Relaxed surfaces of Cu2CdSiSe4 (I-42m)

Miller indices refer to the conventional cell with roughly a = 5.7 Å, c = 10.8 Å. A slab's termination, or an adsorbate's site, needn't be the most stable one. Unless it was free, the lattice is the bulk crystal's, which may come from another functional.

A (211) slab (5 Cd, 10 Cu, 20 Se and 5 Si atoms), relaxed in r2SCAN+rVV10 with the first 14 atoms held:
40
Lattice="6.7565 0 0 -0.4817 10.5178 0 0 0 26.4137" pbc="T T F"
Cd 1.931 5.979 11.146
Se 3.2 1.51 11.241
Cu 0.966 2.214 11.767
Se 1.74 8.42 12.161
Si 6.275 8.968 12.389
Se 0.787 4.334 12.882
Cu 5.309 5.204 13.01
Se 0.066 0.572 13.271
Cd 4.344 1.439 13.631
Se 5.131 7.488 13.727
Cu 2.897 8.193 14.253
Se 4.153 3.881 14.646
Si 1.931 4.429 14.874
Se 2.718 10.312 15.367
Se 4.133 6.779 6.92
Se 3.224 2.945 7.856
Se 2.265 9.808 8.042
Si 2.501 7.567 8.086
Cu 1.387 4.107 8.684
Se 0.709 6.325 8.771
Cu 4.814 6.901 9.163
Cd 0.617 0.108 9.309
Se 6.556 2.565 9.621
Si 4.252 3.011 9.79
Se 5.138 8.974 10.395
Cu 2.777 9.762 10.407
Se 4.417 5.122 10.794
Cu 1.011 0.722 15.515
Se 1.819 6.576 15.717
Cd 5.936 7.065 16.269
Se 0.931 2.989 16.357
Cu 5.443 3.652 16.768
Se 5.959 9.713 16.816
Si 3.816 10.377 17.42
Cu 3.228 6.756 17.585
Cd 2.998 3.88 17.8
Cu 0.931 9.399 18.196
Se 5.109 5.569 18.266
Se 4.627 1.87 18.394
Se 2.992 8.824 18.874

A (321) slab (7 Cd, 14 Cu, 28 Se and 7 Si atoms), relaxed in r2SCAN+rVV10 with the first 21 atoms held:
56
Lattice="6.7565 0 0 1.4494 16.6826 0 0 0 24.9572" pbc="T T F"
Se 1.74 8.848 10.572
Se 3.2 1.877 10.692
Si 6.275 9.423 10.716
Cu 0.966 2.653 11.107
Se 6.341 11.653 11.272
Cd 3.862 12.564 11.499
Se 0.787 4.914 11.894
Cu 5.309 5.794 11.891
Se 3.671 15.13 12.139
Se 5.131 8.16 12.259
Si 1.449 15.705 12.283
Cu 2.897 8.935 12.674
Se 6.823 1.253 12.839
Cd 4.344 2.164 13.066
Se 2.718 11.196 13.461
Cu 7.24 12.076 13.458
Se 4.153 4.729 13.706
Si 1.931 5.305 13.85
Se 7.062 14.442 13.826
Cu 4.828 15.217 14.241
Se 1.997 7.535 14.406
Se 3.242 2.749 7.141
Se 6.074 12.688 7.192
Se 0.636 6.124 7.307
Cu 1.36 4 7.708
Se 4.198 15.839 7.877
Si 4.431 13.623 8.228
Cu 5.625 6.827 8.578
Se 5.24 9.17 8.737
Cd 0.607 0.178 8.96
Se 6.56 2.653 8.964
Si 4.254 3.155 9.046
Se 2.652 12.476 9.098
Cu 3.246 10.231 9.39
Cu 6.783 13.149 9.383
Cd 1.719 6.289 9.64
Se 4.254 5.357 9.8
Cu 4.724 16.212 10.21
Se 7.074 15.393 10.308
Cd 6.091 8.113 14.729
Se 5.991 10.834 15.039
Se 3.255 0.842 15.095
Cu 0.718 1.61 15.177
Si 3.835 11.57 15.456
Se 1.06 4.084 15.579
Cd 1.988 15.196 15.684
Cu 5.448 4.33 15.888
Se 4.106 13.758 16.109
Si 5.055 1.864 16.204
Cu 3.459 8.001 16.212
Cu 0.969 10.677 16.443
Cd 3.119 5.283 16.79
Se 5.337 6.802 16.888
Se 3.058 10.233 17.141
Se 6.673 0.546 17.183
Se 4.486 3.232 17.914

A (323) slab (8 Cd, 16 Cu, 32 Se and 8 Si atoms), relaxed in r2SCAN+rVV10 with the first 24 atoms held:
64
Lattice="10.5288 0 0 -4.0266 11.5665 0 0 0 25.6201" pbc="T T F"
Se -0.043 4.92 10.799
Cd -2.787 8.332 10.816
Se 6.762 5.875 10.987
Se 3.219 7.315 11.137
Cu 4.025 9.576 11.178
Si 0.309 10.82 11.541
Se -0.34 8.628 11.79
Cu 0.62 0.497 11.904
Se 6.151 9.895 12.249
Cd 7.432 1.741 12.266
Se 2.426 10.85 12.438
Se 2.91 0.723 12.588
Cu 3.716 2.984 12.629
Si 0 4.228 12.991
Se -0.649 2.036 13.24
Cu 6.813 5.472 13.354
Se 5.841 3.303 13.7
Cd 3.097 6.715 13.717
Se 2.117 4.258 13.888
Se -1.426 5.698 14.038
Cu -0.62 7.959 14.079
Si 6.193 9.203 14.442
Se 5.544 7.011 14.691
Cu 2.477 10.447 14.804
Se 8.382 5.016 7.051
Se 4.562 6.375 7.818
Se 0.932 6.981 7.929
Si -1.316 6.766 7.994
Se -2.546 8.724 8.112
Si 9.008 0.923 8.24
Cu 5.684 8.357 8.281
Cd 1.947 9.248 8.801
Se 4.366 10.223 8.861
Cu -1.8 10.769 8.947
Se 0.438 11.414 9.318
Cu 8.401 4.836 9.41
Se 0.585 0.77 9.482
Cu 5.524 1.967 9.612
Se 7.784 2.407 9.695
Cd 1.578 3.091 9.916
Si 4.667 5.904 9.953
Se 4.055 3.656 10.321
Cu 0.95 7.135 10.363
Se 1.505 8.261 15.145
Se -2.187 9.349 15.237
Cd 2.562 0.425 15.273
Cu 9.671 1.499 15.625
Se 4.833 10.636 15.631
Se 5.18 0.495 15.884
Si 5.884 2.708 15.941
Cu 2.082 3.786 16.315
Cd -1.798 5.243 16.725
Se 1.106 1.704 16.897
Se 7.943 2.694 16.876
Cu 4.938 6.086 17.095
Se 4.347 3.833 17.156
Si 1.377 7.474 17.34
Cu -2.203 8.27 17.324
Cd 5.457 8.755 17.44
Cu 0.555 10.654 17.525
Se 0.714 5.316 17.583
Se 7.021 6.649 18.281
Se 3.384 7.463 18.428
Se -0.137 8.757 18.509

A (101) slab (6 Cd, 12 Cu, 24 Se and 6 Si atoms), relaxed in r2SCAN+rVV10:
48
Lattice="5.7099 0 0 0 12.2473 0 0 0 29.5342" pbc="T T F"
Se 4.41 4.045 7.843
Se 1.561 10.478 7.95
Cd 0.968 0.777 8.563
Se 1.295 6.538 8.889
Cu 2.974 2.651 9.037
Cu 0.37 8.692 8.987
Se 4.052 0.536 9.223
Si 5.554 4.902 9.534
Si 2.866 10.855 9.763
Se 4.062 8.967 10.184
Se 1.115 3.043 10.36
Cu 2.598 7.094 10.778
Cu 5.582 1.048 11.067
Se 4.37 5.553 11.431
Se 1.539 11.587 11.548
Cd 5.679 9.537 12.207
Cd 2.912 3.558 12.304
Se 1.534 7.538 12.921
Se 4.349 1.47 13.065
Cu 5.606 5.853 13.463
Cu 2.767 11.982 13.557
Se 4.075 10.097 14.245
Se 1.208 4.01 14.306
Si 2.813 8.231 14.705
Si 5.668 2.154 14.829
Se 4.063 6.375 15.228
Se 1.22 0.288 15.29
Cu 5.622 10.65 15.977
Cu 2.751 4.532 16.072
Se 1.494 8.915 16.469
Se 4.389 2.847 16.613
Cd 0.057 6.827 17.23
Cd 2.824 0.848 17.327
Se 4.394 11.045 17.986
Se 1.515 4.832 18.103
Cu 2.727 9.337 18.467
Cu 5.453 3.291 18.756
Se 3.97 7.342 19.174
Se 1.207 1.418 19.35
Si 0.011 11.777 19.771
Si 2.699 5.483 20
Se 1.197 9.849 20.311
Cu 3.225 1.693 20.547
Cu 0.12 7.734 20.497
Se 4.15 3.847 20.645
Cd 3.823 9.608 20.971
Se 4.416 12.154 21.584
Se 1.555 6.34 21.692

A (111) slab (6 Cd, 12 Cu, 24 Se and 6 Si atoms), relaxed in r2SCAN+rVV10 with the first 20 atoms held:
48
Lattice="8.075 0 0 -4.0375 11.5627 0 0 0 25.2824" pbc="T T F"
Se -1.803 6.413 10.526
Se 1.803 6.413 10.526
Cu 2.019 1.833 10.973
Cu 6.056 1.833 10.973
Se 0 3.11 11.219
Se 4.038 2.959 11.623
Cd 0 10.153 11.919
Si 4.038 10.153 11.919
Se -2.234 11.49 12.417
Se 2.234 11.49 12.417
Cu -2.019 6.91 12.865
Cu 2.019 6.91 12.865
Se 4.038 8.186 13.111
Se 0 8.036 13.515
Cd 0 3.667 13.811
Si 4.038 3.667 13.811
Se 2.234 5.003 14.309
Se 5.841 5.003 14.309
Cu 2.019 0.423 14.757
Cu 6.056 0.423 14.757
Se 4.038 4.841 7.238
Si 4.038 0.052 7.598
Cu 2.155 3.644 7.767
Cu 5.92 3.644 7.767
Se 0 4.617 7.761
Se 2.31 1.455 8.601
Se 5.765 1.455 8.601
Cd 0 0.4 8.763
Se 0 9.809 9.234
Cu -1.88 8.543 9.618
Cu 1.88 8.543 9.618
Se 4.038 9.496 9.688
Cd 4.038 5.012 9.829
Si 0 5.09 9.967
Se 4.038 1.78 15.092
Se 0 1.585 15.497
Si 0 8.804 15.721
Cd 4.038 8.637 15.818
Se -1.82 10.092 16.234
Se 1.82 10.092 16.234
Cu -1.963 5.62 16.708
Cu 1.963 5.62 16.708
Cd 4.038 3.678 16.988
Se 0 6.959 17.087
Si 0 2.952 17.288
Se 4.038 6.586 17.453
Se 1.764 3.667 18.372
Se 6.311 3.667 18.372

A (111) slab (6 Cd, 12 Cu, 24 Se and 6 Si atoms), relaxed in r2SCAN+rVV10 with the first 20 atoms held:
48
Lattice="8.075 0 0 -4.0375 11.5627 0 0 0 25.2824" pbc="T T F"
Se -1.803 6.413 10.526
Se 1.803 6.413 10.526
Cu 2.019 1.833 10.973
Cu 6.056 1.833 10.973
Se 0 3.11 11.219
Se 4.038 2.959 11.623
Cd 0 10.153 11.919
Si 4.038 10.153 11.919
Se -2.234 11.49 12.417
Se 2.234 11.49 12.417
Cu -2.019 6.91 12.865
Cu 2.019 6.91 12.865
Se 4.038 8.186 13.111
Se 0 8.036 13.515
Cd 0 3.667 13.811
Si 4.038 3.667 13.811
Se 2.234 5.003 14.309
Se 5.841 5.003 14.309
Cu 2.019 0.423 14.757
Cu 6.056 0.423 14.757
Se 4.038 4.75 7.203
Si 4.038 0.067 7.613
Cu 2.13 3.644 7.773
Cu 5.945 3.644 7.773
Se 0 4.615 7.778
Se 2.302 1.456 8.603
Se 5.773 1.456 8.603
Cd 0 0.388 8.763
Se 0 9.817 9.233
Cu -1.875 8.545 9.623
Cu 1.875 8.545 9.623
Se 4.038 9.492 9.689
Cd 4.038 5.009 9.797
Si 0 5.095 9.976
Se 4.038 1.776 15.089
Se 0 1.587 15.494
Si 0 8.796 15.722
Cd 4.038 8.627 15.823
Se -1.82 10.087 16.231
Se 1.82 10.087 16.231
Cu 1.98 5.617 16.698
Cu 6.095 5.617 16.698
Cd 4.038 3.657 16.996
Se 0 6.93 17.047
Si 0 2.94 17.296
Se 4.038 6.572 17.449
Se 1.765 3.66 18.374
Se 6.31 3.66 18.374

A (215) slab (7 Cd, 14 Cu, 28 Se and 7 Si atoms), relaxed in r2SCAN+rVV10 with the first 20 atoms held:
56
Lattice="10.5288 0 0 -2.7875 10.1531 0 0 0 25.7502" pbc="T T F"
Cu 0.62 9.161 10.908
Se 1.282 0.083 11.213
Cd 2.787 5.902 11.321
Se 0.34 6.88 11.604
Cu 4.955 2.644 11.734
Se 2.665 3.331 11.951
Si 4.336 9.539 12.147
Se 5.006 0.283 12.166
Cu 6.504 6.28 12.56
Se 4.378 7.355 12.866
Cd 8.671 3.022 12.973
Se 6.224 3.999 13.256
Cu -2.477 9.916 13.386
Se 8.549 0.45 13.603
Si -0.309 6.658 13.799
Se 8.103 7.555 13.818
Cu 1.859 3.399 14.212
Se -0.267 4.474 14.518
Cd 4.027 0.141 14.625
Se 1.579 1.119 14.909
Se -2.083 8.74 7.259
Se -0.052 5.493 7.514
Si -0.401 7.607 8.053
Se 1.711 2.325 8.281
Cu 1.99 4.668 8.288
Si 6.123 5.099 8.5
Se 1.44 8.864 8.583
Se 3.875 5.872 8.843
Cd 3.986 1.315 8.945
Cu 3.58 8.115 9.135
Se 5.923 2.912 9.525
Cu -0.859 5.78 9.75
Cd 7.457 8.675 9.701
Cu 7.981 1.933 9.893
Se 5.035 9.743 9.95
Se 7.311 6.115 10.317
Si 1.198 2.277 10.493
Se -0.844 3.339 10.539
Cu 3.589 7.097 15.129
Se 1.181 7.705 15.196
Si 5.644 3.814 15.49
Se 3.49 4.701 15.458
Cu 7.999 0.315 15.979
Se 5.787 1.558 16.043
Cd 6.925 7.437 16.326
Cu 9.381 4.173 16.834
Se 4.566 8.39 16.782
Se 6.994 4.825 16.962
Si 0.864 0.814 17.116
Cu -0.214 7.432 17.075
Se 9.335 1.772 17.256
Cu 4.071 1.631 17.477
Cd 1.878 4.247 17.531
Se -1.917 8.816 17.885
Se -0.089 5.554 18.429
Se 2.2 1.877 18.674

A (110) slab (3 Cd, 6 Cu, 12 Se and 3 Si atoms), relaxed in r2SCAN+rVV10:
24
Lattice="6.7565 0 0 -1.931 6.4747 0 0 0 26.4925" pbc="T T F"
Se 1.518 4.029 7.128
Cu -0.533 3.677 7.926
Se 2.541 0.918 8.964
Si 2.232 3.201 9.049
Se 4.483 3.838 9.324
Cd -1.601 6.338 9.679
Se 1.223 4.042 10.977
Cu 1.192 6.474 11.093
Cu 5.76 3.206 11.259
Se 5.446 0.829 11.456
Se 2.107 0.53 13.246
Cd 2.311 3.187 13.246
Se 4.788 4.16 13.246
Si 4.68 6.459 13.246
Se 5.446 0.829 15.036
Cu 5.76 3.206 15.233
Cu 1.192 6.474 15.4
Se 1.223 4.042 15.516
Cd -1.601 6.338 16.813
Se 4.483 3.838 17.168
Si 2.232 3.201 17.444
Se 2.541 0.918 17.529
Cu -0.533 3.677 18.566
Se 1.518 4.029 19.364
